Relaxed surfaces of Cr3AlC2 (P63/mmc)

Miller indices refer to the conventional cell with roughly a = 2.9 Å, c = 17.5 Å. A slab's termination, or an adsorbate's site, needn't be the most stable one. Unless it was free, the lattice is the bulk crystal's, which may come from another functional.

A (10-10) slab (10 Al, 20 C and 30 Cr atoms, net moment 35.6 μB), relaxed in r2SCAN:
60
Lattice="2.9503 0 0 0 17.3256 0 0 0 29.6101" pbc="T T F"
Al 0 4.331 7.454
Cr 1.475 2.158 8.209
Cr 1.475 6.505 8.209
C 0 1.096 8.887
C 0 7.567 8.887
Al 1.475 4.331 9.844
Cr 1.475 8.672 9.858
Cr 1.475 17.316 9.858
C 0 9.948 10.5
C 0 16.041 10.5
Cr 0 2.235 10.616
Cr 0 6.428 10.616
C 1.475 1.231 11.411
C 1.475 7.431 11.411
Cr 1.475 10.803 11.4
Cr 1.475 15.186 11.4
Cr 0 0.028 12.235
Cr 0 8.634 12.235
Al 0 12.994 12.178
Al 0 4.331 12.352
Cr 1.475 2.182 13.143
Cr 1.475 6.48 13.143
C 1.475 9.864 13.07
C 1.475 16.125 13.07
Cr 0 10.835 13.933
Cr 0 15.153 13.933
C 0 1.196 13.958
C 0 7.466 13.958
Al 1.475 12.994 14.734
Cr 1.475 0 14.805
Cr 1.475 8.663 14.805
Al 1.475 4.331 14.876
Cr 0 2.173 15.678
Cr 0 6.49 15.678
C 0 9.859 15.652
C 0 16.129 15.652
C 1.475 1.201 16.54
C 1.475 7.462 16.54
Cr 1.475 10.845 16.467
Cr 1.475 15.143 16.467
Al 0 12.994 17.258
Al 0 4.331 17.432
Cr 0 8.691 17.375
Cr 0 17.297 17.375
Cr 1.475 2.14 18.21
Cr 1.475 6.523 18.21
C 1.475 9.894 18.199
C 1.475 16.094 18.199
Cr 0 10.898 18.994
Cr 0 15.09 18.994
C 0 1.285 19.11
C 0 7.378 19.11
Cr 1.475 0.009 19.752
Cr 1.475 8.654 19.752
Al 1.475 12.994 19.766
C 0 9.758 20.723
C 0 16.23 20.723
Cr 1.475 10.821 21.401
Cr 1.475 15.168 21.401
Al 0 12.994 22.156

A (10-11) slab (10 Al, 20 C and 30 Cr atoms, net moment 36.8 μB), relaxed in r2SCAN with the first 32 atoms held:
60
Lattice="2.9503 0 0 1.4751 17.513 0 0 0 29.5543" pbc="T T F"
Cr 1.475 16.767 11.563
C 1.475 6.76 11.809
Al 2.95 3.54 12.195
C 2.95 15.455 12.231
Cr 1.475 10.111 12.304
Cr 1.475 1.293 12.725
Cr 2.95 7.825 12.827
Cr 1.475 14.356 12.93
C 2.95 0.195 13.424
Cr 1.475 5.538 13.351
Al 2.95 12.11 13.459
C 1.475 8.889 13.845
Cr 2.95 16.395 14.091
C 2.95 6.387 14.337
Al 1.475 3.167 14.723
Cr 2.95 9.739 14.831
C 1.475 15.082 14.758
Cr 2.95 0.92 15.253
Cr 1.475 7.452 15.355
Cr 2.95 13.984 15.457
Cr 2.95 5.165 15.879
Al 1.475 11.737 15.987
C 2.95 17.335 15.952
C 2.95 8.516 16.373
Cr 1.475 16.022 16.619
C 1.475 6.015 16.865
Al 2.95 2.794 17.251
C 2.95 14.709 17.286
Cr 1.475 9.366 17.359
Cr 1.475 0.547 17.78
Cr 2.95 7.079 17.883
Cr 1.475 13.611 17.985
Al 2.95 4.223 7.422
Cr 1.475 1.933 7.86
C 2.95 0.777 8.386
Cr 1.475 6.294 8.496
Cr 2.95 17.051 9.199
C 2.95 7.25 9.333
C 1.475 15.691 9.678
Al 1.475 3.889 9.773
Cr 2.95 1.677 10.244
Cr 1.475 8.206 10.463
Cr 2.95 14.724 10.459
C 1.475 0.567 10.894
Cr 2.95 5.875 10.867
Al 1.475 12.512 11.014
C 2.95 9.362 11.296
Cr 1.475 4.82 18.374
Al 2.95 11.39 18.48
C 1.475 17.073 18.539
C 1.475 8.158 18.903
Cr 2.95 15.723 19.003
C 2.95 5.525 19.392
Cr 2.95 9.052 19.839
C 1.475 14.491 19.829
Cr 1.475 6.69 20.219
Cr 2.95 13.347 20.38
Al 1.475 11.114 20.953
C 2.95 7.64 21.36
Cr 1.475 8.599 22.164

A (10-12) slab (10 Al, 20 C and 30 Cr atoms, net moment 36.8 μB), relaxed in r2SCAN:
60
Lattice="2.9503 0 0 0 18.0635 0 0 0 28.5869" pbc="T T F"
Cr 1.475 5.835 7.386
Al 1.475 3.226 8.27
C 0 6.685 8.302
Cr 0 0.964 8.547
C 1.475 17.821 8.917
Cr 1.475 7.481 9.55
Cr 0 5.109 9.647
Cr 0 16.491 9.553
C 1.475 15.081 9.831
C 0 8.53 10.496
Cr 0 14.016 10.468
Al 0 2.647 10.699
C 1.475 5.867 10.689
Al 1.475 11.759 10.691
Cr 1.475 0.403 10.891
C 0 17.278 11.376
Cr 1.475 9.157 11.57
Cr 0 6.815 11.828
Cr 1.475 15.899 11.841
Cr 1.475 4.488 12.1
C 0 14.496 12.31
C 1.475 7.761 12.944
Cr 1.475 13.327 12.882
Al 0 10.992 13.008
Al 1.475 1.966 13.135
C 0 5.206 13.164
Cr 0 17.74 13.294
C 1.475 16.557 13.8
Cr 0 8.479 14.034
Cr 1.475 6.141 14.293
Cr 0 15.172 14.293
Cr 0 3.802 14.553
C 1.475 13.788 14.787
Cr 0 12.605 15.293
C 0 7.075 15.423
Al 1.475 10.315 15.452
Al 0 1.289 15.579
C 1.475 4.52 15.643
Cr 1.475 17.018 15.705
C 0 15.849 16.277
Cr 1.475 7.793 16.487
Cr 1.475 14.445 16.745
Cr 0 5.466 16.759
Cr 1.475 3.125 17.017
C 0 13.067 17.21
Cr 1.475 11.878 17.696
Al 1.475 0.522 17.896
C 1.475 6.414 17.898
Al 0 9.634 17.888
C 0 3.751 18.091
Cr 0 16.328 18.119
C 1.475 15.263 18.756
Cr 0 7.172 18.94
Cr 1.475 4.8 19.037
Cr 0 13.854 19.034
C 1.475 12.524 19.67
Cr 0 11.317 20.04
C 0 5.596 20.285
Al 1.475 9.055 20.317
Cr 1.475 6.446 21.201

A (20-21) slab (18 Al, 36 C and 54 Cr atoms, net moment 68.5 μB), relaxed in r2SCAN with the first 59 atoms held:
108
Lattice="2.9503 0 0 1.4751 34.7453 0 0 0 29.1985" pbc="T T F"
C 1.475 7.128 11.617
Al 1.475 30.05 11.599
Cr 2.95 19.208 11.654
Cr 1.475 10.506 11.866
Cr 1.475 34.369 11.918
Cr 2.95 23.487 11.969
Al 2.95 3.944 12.236
Cr 1.475 14.785 12.182
C 2.95 26.866 12.218
C 1.475 18.164 12.431
Cr 2.95 8.264 12.555
C 2.95 33.109 12.679
Cr 1.475 1.742 12.928
Al 2.95 12.583 12.873
C 1.475 24.407 12.891
Cr 1.475 27.785 13.14
Cr 1.475 6.021 13.243
Cr 2.95 16.903 13.192
C 1.475 9.399 13.492
Al 2.95 21.223 13.51
Cr 1.475 32.064 13.456
C 2.95 0.697 13.705
Cr 2.95 25.542 13.829
C 1.475 15.642 13.953
Al 2.95 29.862 14.147
C 2.95 6.94 14.165
Cr 1.475 19.02 14.202
Cr 2.95 10.318 14.414
Cr 1.475 23.3 14.517
Cr 2.95 34.182 14.466
Cr 2.95 14.598 14.73
Al 1.475 3.756 14.784
C 1.475 26.678 14.766
C 2.95 17.976 14.979
Cr 1.475 8.076 15.103
C 1.475 32.921 15.227
Al 1.475 12.395 15.421
C 2.95 24.219 15.439
Cr 2.95 1.554 15.476
Cr 1.475 16.715 15.74
Cr 2.95 27.597 15.688
Cr 2.95 5.833 15.791
C 2.95 9.211 16.041
Cr 2.95 31.876 16.004
Al 1.475 21.035 16.058
C 1.475 0.509 16.253
Cr 1.475 25.354 16.377
C 2.95 15.454 16.501
C 1.475 6.752 16.713
Cr 2.95 18.833 16.75
Al 1.475 29.674 16.695
Cr 1.475 10.131 16.962
Cr 1.475 33.994 17.014
Cr 2.95 23.112 17.065
Al 2.95 3.568 17.332
Cr 1.475 14.41 17.278
C 2.95 26.49 17.315
C 1.475 17.788 17.527
Cr 2.95 7.888 17.651
Al 2.95 4.284 7.429
Cr 1.475 2.03 8.029
Cr 1.475 6.425 8.352
C 2.95 0.916 8.636
Al 2.95 21.565 8.669
C 2.95 7.439 9.112
Cr 1.475 19.313 9.264
Cr 2.95 34.486 9.538
Cr 1.475 23.712 9.577
Al 1.475 4.118 9.796
C 2.95 18.202 9.885
C 1.475 33.164 10.113
Cr 1.475 8.477 10.168
Cr 2.95 1.947 10.426
C 2.95 24.715 10.354
Cr 2.95 6.178 10.743
Cr 1.475 17.03 10.793
C 2.95 9.705 10.911
Al 1.475 21.402 11.045
Cr 2.95 32.252 10.956
C 1.475 0.886 11.155
C 2.95 15.715 11.356
Cr 1.475 25.732 11.444
C 2.95 32.727 17.777
Al 2.95 12.228 17.942
Cr 1.475 1.335 17.998
C 1.475 23.915 18.014
Cr 2.95 16.552 18.123
Cr 1.475 27.436 18.189
Cr 1.475 5.67 18.304
Cr 1.475 31.664 18.505
C 1.475 9.038 18.592
C 2.95 0.423 18.843
Cr 2.95 25.139 18.761
C 1.475 15.394 19.061
Al 2.95 29.489 19.137
C 2.95 6.446 19.269
Cr 2.95 33.851 19.407
Cr 2.95 9.994 19.463
Cr 2.95 14.306 19.696
C 1.475 26.17 19.817
Cr 1.475 7.666 20.009
C 1.475 32.673 20.302
Al 1.475 12.123 20.433
Cr 2.95 27.182 20.58
Cr 2.95 31.56 20.905
C 2.95 8.694 21.08
Al 1.475 29.314 21.506
Cr 1.475 9.709 21.81
